Crystal record: BaBiSbB2O7 (R3)

BaBiSbB2O7 was modelled from BaSb2B2O7 (R32; itself a constructed crystal) by replacing 50% of the Sb by Bi in an ordered pattern.

How was it computed?
We optimised the atoms and lattice with plane-wave HSE06 in VASP, keeping the symmetry. For comparison we relaxed it with r2SCAN (VASP) and the machine-learned potential MACE-MPA-0+D3(BJ).

Computing times, on virtual CPUs of a shared Intel Xeon server
Method | k-points | One run
HSE06 (VASP) | 3×3×3 | not given
r2SCAN (VASP) | 6×6×6 | not given
r2SCAN+D3(BJ) (GPAW) | 6×6×6 | 10 min on 8 CPUs
DD-RSH-CAM (VASP) | 3×3×3 | not given
MACE-MPA-0+D3(BJ) | n/a | under 1 s on 1 CPU
One run is the wall time to compute the 12-atom cell from scratch, at fixed geometry with those k-points, plus any analysis of its bands, orbitals and charges, which differs between methods. One run of DD-RSH-CAM (VASP) leaves out the run for its permittivity. Semilocal runs correct the energies, forces and stresses of HSE06 (VASP) for a coarse k-mesh, and a single run's time leaves them out.

Spin-orbit coupling is left out of the properties listed below, though the crystal holds Bi and Sb. The HSE06 k-mesh is coarse, which can put its gap about 0.05 eV off.

What does the calculation predict?
Band gap (eV): HSE06 gives 3.65, r2SCAN gives 2.92
Formation energy (eV/atom): HSE06 gives −2.137, r2SCAN gives −2.249, MACE-MPA-0+D3(BJ) gives −2.251
Volume per atom (Å³): HSE06 gives 14.18, r2SCAN gives 14.18, MACE-MPA-0+D3(BJ) gives 14.31
Harmonic-mean electron mass (m_e): HSE06 gives 0.599, r2SCAN gives 0.625

In HSE06 the gap is indirect; the conduction edge is mainly Sb p, O p and Bi p. The hybrid DD-RSH-CAM in the program VASP disagrees on the band gap, giving 4.60 eV.

What is known of its stability?
At 0 K, PBEsol in the program VASP finds it unstable, with imaginary vibration at the zone centre (down to 29i cm⁻¹).

Where are the atoms?
The crystal is trigonal, R3 (No. 146, hexagonal axes), with a = 5.110 Å, c = 22.579 Å. Its sites are B 3a (0, 0, 0.5644), 3a (0, 0, 0.4328); O 3a (0, 0, 0.4996), 9b (0.2540, 0.3655, 0.2560), 9b (0.0384, 0.6043, 0.0762); Bi 3a (0, 0, 0.7945); Sb 3a (0, 0, 0.2101); Ba 3a (0, 0, 0.0018).